Relaxed surfaces of Ba2TaMgO6 (Fm-3m)

Miller indices refer to the conventional cell with roughly a = 8.1 Å. A slab's termination, or an adsorbate's site, needn't be the most stable one. Unless it was free, the lattice is the bulk crystal's, which may come from another functional.

A (311) slab (10 Ba, 5 Mg, 30 O and 5 Ta atoms, net moment 2.8 μB), relaxed in r2SCAN+rVV10 with the first 16 atoms held:
50
Lattice="5.7754 0 0 -2.8877 9.5774 0 0 0 28.0968" pbc="T T F"
Ta 0 5.224 12.21
Ba 0 1.741 12.825
O -1.405 6.495 12.809
O 1.405 6.495 12.809
O 2.888 1.718 12.874
Mg 2.888 7.836 13.441
O 0 4.377 14.008
Ba 2.888 4.353 14.057
O -1.405 9.177 14.073
O 1.405 9.177 14.073
Ta 2.888 0.871 14.672
O 1.482 2.142 15.272
O 4.293 2.142 15.272
O 2.888 6.942 15.337
Ba 0 6.965 15.288
Mg 0 3.483 15.904
O 0 1.14 8.015
Ba 2.888 1.012 8.074
Mg 0 7.294 8.947
O -1.488 8.38 8.921
O 1.488 8.38 8.921
O 2.888 3.503 9.062
Ba 0 3.378 9.339
Ta 0 0.008 9.623
O 1.424 1.269 10.316
O 4.351 1.269 10.316
O 0 5.986 10.269
Ba 2.888 6.085 10.515
Mg 2.888 2.614 11.037
O 2.888 8.709 11.422
O 1.399 3.969 11.57
O 4.377 3.969 11.57
Ba 0 8.808 11.737
Ba 2.888 9.529 16.352
O 2.888 0.033 16.474
O 1.49 4.794 16.647
O 4.286 4.794 16.647
Ta 2.888 6.204 17.134
Ba 2.888 2.592 17.585
O -1.438 7.31 17.811
O 1.438 7.31 17.811
O 0 2.599 17.937
Mg 0 8.751 18.243
O 2.888 5.039 18.879
Ba 0 5.249 18.879
O 1.471 0.44 19.059
O 4.305 0.44 19.059
Ta 0 1.476 19.401
O -0.708 2.81 20.832
O 0.708 2.81 20.832

A (311) slab (10 Ba, 5 Mg, 30 O and 5 Ta atoms, net moment 4.9 μB), relaxed in r2SCAN+rVV10 with the first 20 atoms held:
50
Lattice="5.7754 0 0 -2.8877 9.5774 0 0 0 27.5466" pbc="T T F"
Ta 0 0 11.594
O 1.405 1.271 12.193
O 4.37 1.271 12.193
Ba 2.888 6.095 12.21
O 0 6.072 12.259
Mg 2.888 2.612 12.825
Ba 0 8.707 13.441
O 2.888 8.73 13.392
O 1.405 3.953 13.457
O 4.37 3.953 13.457
Ta 0 5.224 14.057
Ba 0 1.741 14.672
O 2.888 1.718 14.721
O -1.405 6.495 14.656
O 1.405 6.495 14.656
Mg 2.888 7.836 15.288
O 0 4.377 15.854
Ba 2.888 4.353 15.904
O -1.405 9.177 15.92
O 1.405 9.177 15.92
Mg 0 2.189 8.323
O 1.583 3.111 8.442
O 4.193 3.111 8.442
O 0 8.117 8.52
Ba 2.888 7.769 8.723
Ta 2.888 4.259 9.284
O 0 0.797 9.637
O -1.546 5.652 9.598
O 1.546 5.652 9.598
Ba 2.888 0.847 9.879
Mg 0 6.91 10.32
O -1.494 8.319 10.924
O 1.494 8.319 10.924
O 2.888 3.496 10.967
Ba 0 3.552 11.151
Ta 2.888 0.839 16.445
O 1.489 2.176 17.127
O 4.287 2.176 17.127
O 2.888 6.879 17.1
Ba 0 7.002 17.214
Mg 0 3.538 17.794
O 2.888 0.221 18.339
Ba 2.888 9.53 18.412
O 1.505 4.766 18.537
O 4.27 4.766 18.537
Ta 2.888 6.104 18.786
Ba 2.888 2.606 19.437
O 0 2.326 19.524
O -1.728 7.387 19.642
O 1.728 7.387 19.642

A (100) slab (6 Ba, 3 Mg, 18 O and 3 Ta atoms, net moment 3 μB), relaxed in r2SCAN+rVV10 with the first 10 atoms held:
30
Lattice="5.7754 0 0 0 5.7754 0 0 0 26.0638" pbc="T T F"
Ba 2.888 0 12.038
Ba 0 2.888 12.038
O 2.888 2.888 11.984
O 0 0 12.092
Ta 0 0 14.08
O 1.405 1.405 14.08
O 4.37 1.405 14.08
Mg 2.888 2.888 14.08
O 1.405 4.37 14.08
O 4.37 4.37 14.08
O 0 0 7.893
O 2.888 2.888 7.994
Ba 2.888 0 8.125
Ba 0 2.888 8.125
Mg 0 0 10.026
O 1.48 1.48 9.958
O 4.296 1.48 9.958
Ta 2.888 2.888 9.995
O 1.48 4.296 9.958
O 4.296 4.296 9.958
O 0 0 16.083
Ba 2.888 0 16.088
Ba 0 2.888 16.088
O 2.888 2.888 16.179
Ta 2.888 2.888 18.032
Mg 0 0 18.125
O 1.507 1.507 18.23
O 4.269 1.507 18.23
O 1.507 4.269 18.23
O 4.269 4.269 18.23

A (210) slab (12 Ba, 6 Mg, 36 O and 6 Ta atoms, net moment 5.9 μB), relaxed in r2SCAN+rVV10:
60
Lattice="8.1677 0 0 -4.0838 9.1317 0 0 0 26.7581" pbc="T T F"
O 0.627 6.067 7.157
Ba 2.018 8.266 8.062
O -1.959 5.323 8.635
O 2.101 5.423 8.738
O 4.392 0.996 8.87
O -0.117 1.055 8.946
Ta -0.094 5.658 8.869
Mg 4.214 5.619 9.049
O 4.036 7.419 9.666
Ba 2.114 2.661 9.762
O 0.009 7.253 9.76
Ba 6.172 2.74 9.878
O 0.108 4.399 10.312
Ta 0.085 0.027 10.565
O 4.105 4.517 10.63
O 2.058 9.131 10.608
Mg 4.049 0.002 10.707
O 1.996 0.055 10.695
O -0.012 1.768 11.578
O 4.089 1.889 11.587
Ba 2.063 6.408 11.618
Ba -2.07 6.458 11.671
O 2.106 3.674 12.411
O 6.091 3.7 12.439
O 4.03 8.227 12.379
Mg 0.032 3.631 12.469
Ta 4.081 3.649 12.473
O -0.012 8.168 12.529
Ba 6.134 0.891 13.346
Ba 2.034 0.935 13.412
O 4.075 5.442 13.378
O 0.008 5.516 13.38
O 4.095 2.79 14.229
O -2.007 7.258 14.319
Ta 0.003 7.309 14.285
O 1.978 7.284 14.347
Mg 4.051 7.327 14.289
O 0.054 2.731 14.38
Ba 2.02 4.55 15.141
Ba 6.154 4.5 15.087
O 0.012 0.058 15.18
O -0.005 9.069 15.171
Mg 4.118 1.824 16.051
O 6.171 1.771 16.063
O -0.022 6.441 16.128
Ta -0.085 1.799 16.193
O 2.026 1.827 16.15
O 3.975 6.559 16.446
Ba -2.088 8.218 16.88
O 4.075 3.705 16.998
Ba 1.97 8.297 16.996
O 0.048 3.54 17.092
Mg -0.13 5.339 17.709
O 0.117 0.772 17.812
O 3.776 0.831 17.888
Ta 4.177 5.301 17.889
O 1.983 5.535 18.02
O -2.125 5.635 18.123
Ba 2.066 2.692 18.696
O 3.457 4.892 19.601

A (110) slab (8 Ba, 4 Mg, 24 O and 4 Ta atoms, net moment 4 μB), relaxed in r2SCAN+rVV10:
40
Lattice="5.7754 0 0 0 8.1677 0 0 0 27.2741" pbc="T T F"
O 1.116 0.621 7.84
O 4.046 8.116 8.341
O 0.159 6.129 9.058
O 5.758 2.094 9.221
Ta 0.045 8.075 9.216
Ba 2.857 1.981 9.384
Ba 2.893 6.123 9.471
Mg 0.033 4.129 9.567
O 1.372 8.139 10.645
O 4.35 8.166 10.623
O 1.538 4.097 10.72
O 4.256 4.113 10.669
O 2.899 2.088 12.134
Mg 2.864 0.001 12.209
Ba 0.008 2.018 12.213
Ta 2.899 4.063 12.205
O 2.907 6.069 12.16
Ba 0.011 6.123 12.269
O 1.494 4.073 13.556
O 4.314 4.067 13.564
O 1.408 0.001 13.676
O 4.363 0.008 13.669
Ta 0.004 0.011 15.027
Ba 2.894 2.056 15.02
Mg 0.038 4.074 15.024
Ba 2.891 6.119 14.964
O 0.003 1.986 15.098
O 5.77 6.173 15.073
O 1.364 8.145 16.513
O 1.53 4.103 16.588
O 4.328 4.076 16.609
O 4.421 8.129 16.564
Mg 2.869 8.113 17.666
Ba 0.045 2.093 17.849
Ba 0.01 6.119 17.762
O 2.919 1.98 18.012
Ta 2.858 4.167 18.017
O 2.743 6.113 18.174
O 4.631 4.126 18.892
O 1.787 3.454 19.392

A (211) slab (14 Ba, 7 Mg, 42 O and 7 Ta atoms, net moment 2.8 μB), relaxed in r2SCAN+rVV10:
70
Lattice="5.7754 0 0 0 14.1468 0 0 0 27.4262" pbc="T T F"
O 0.756 3.601 7.457
O 5.019 3.601 7.457
Ba 0 1.225 8.738
O 2.888 8.54 8.779
O 2.888 1.356 8.919
Ta 0 4.731 8.931
Ba 0 8.19 8.879
Mg 0 12.011 9.199
O 1.418 5.876 9.314
O 4.357 5.876 9.314
O 1.498 13.049 9.469
O 4.278 13.049 9.469
O 0 10.427 10.168
Ta 2.888 0.056 10.319
O 0 3.54 10.331
Mg 2.888 7.041 10.357
Ba 2.888 3.476 10.534
Ba 2.888 10.667 10.507
O 1.454 1.133 11.211
O 4.322 1.133 11.211
O 1.388 8.249 11.155
O 4.387 8.249 11.155
O 2.888 5.816 12.043
Ta 0 9.398 12.017
O 2.888 13.016 11.995
Mg 0 2.308 12.11
Ba 0 5.921 12.195
Ba 0 13.047 12.193
O 1.389 10.597 12.745
O 4.386 10.597 12.745
O 1.478 3.55 12.912
O 4.298 3.55 12.912
O 0 8.301 13.606
Ba 2.888 1.176 13.731
Ta 2.888 4.716 13.713
Ba 2.888 8.255 13.695
Mg 2.888 11.789 13.713
O 0 1.13 13.82
O 1.478 5.881 14.515
O 4.298 5.881 14.515
O 1.389 12.981 14.681
O 4.386 12.981 14.681
Ba 0 3.51 15.232
Ba 0 10.531 15.233
Mg 0 7.123 15.316
Ta 0 0.033 15.409
O 2.888 3.615 15.383
O 2.888 10.562 15.431
O 1.454 8.298 16.215
O 4.322 8.298 16.215
O 1.388 1.182 16.271
O 4.387 1.182 16.271
Ba 2.888 5.955 16.893
Ba 2.888 12.911 16.919
Mg 2.888 2.39 17.069
O 0 5.891 17.095
Ta 2.888 9.375 17.108
O 0 13.151 17.259
O 1.498 10.529 17.957
O 4.278 10.529 17.957
O 1.418 3.555 18.112
O 4.357 3.555 18.112
Mg 0 11.567 18.227
Ba 0 1.242 18.547
Ta 0 4.701 18.495
O 2.888 8.076 18.507
O 2.888 0.892 18.647
Ba 0 8.206 18.688
O 0.756 5.83 19.969
O 5.019 5.83 19.969

A (100) slab (12 Ba, 6 Mg, 36 O and 6 Ta atoms, net moment 5.8 μB), relaxed in r2SCAN+rVV10:
60
Lattice="5.7754 0 0 0 11.5508 0 0 0 28.16" pbc="T T F"
O 2.888 2.756 7.928
Ba 0 3.103 7.99
O 0 0.614 8.131
Ba 2.888 0.137 8.153
Ta 2.888 3.183 9.801
O 1.414 4.385 9.834
O 4.361 4.385 9.834
O 1.592 10.083 9.829
O 4.183 10.083 9.829
O 1.466 1.519 9.943
O 4.309 1.519 9.943
O 1.482 7.332 9.984
O 4.293 7.332 9.984
Mg 0 11.46 10.04
Mg 0 5.936 10.142
Ta 2.888 8.599 10.205
O 2.888 2.862 11.775
Ba 0 2.888 12.013
O 2.888 8.705 12.047
Ba 2.888 0.057 12.088
O 0 5.817 12.104
Ba 2.888 5.767 12.111
Ba 0 8.677 12.143
O 0 11.467 12.078
O 1.41 1.409 14.019
O 4.366 1.409 14.019
Mg 2.888 2.877 13.991
O 1.417 4.362 14.039
O 4.359 4.362 14.039
Ta 0 0 14.08
Ta 0 5.775 14.08
O 1.417 7.189 14.121
O 4.359 7.189 14.121
O 1.41 10.142 14.141
O 4.366 10.142 14.141
Mg 2.888 8.674 14.169
Ba 0 2.873 16.017
Ba 2.888 5.783 16.049
O 0 0.084 16.082
O 2.888 2.845 16.113
O 0 5.733 16.056
Ba 0 8.663 16.147
Ba 2.888 11.494 16.072
O 2.888 8.688 16.385
Ta 2.888 2.952 17.955
Mg 0 5.615 18.018
Mg 0 0.091 18.12
O 1.482 4.219 18.176
O 4.293 4.219 18.176
O 1.466 10.032 18.217
O 4.309 10.032 18.217
O 1.592 1.468 18.331
O 4.183 1.468 18.331
O 1.414 7.166 18.326
O 4.361 7.166 18.326
Ta 2.888 8.367 18.359
O 0 10.937 20.029
Ba 2.888 11.414 20.007
Ba 0 8.448 20.17
O 2.888 8.795 20.232
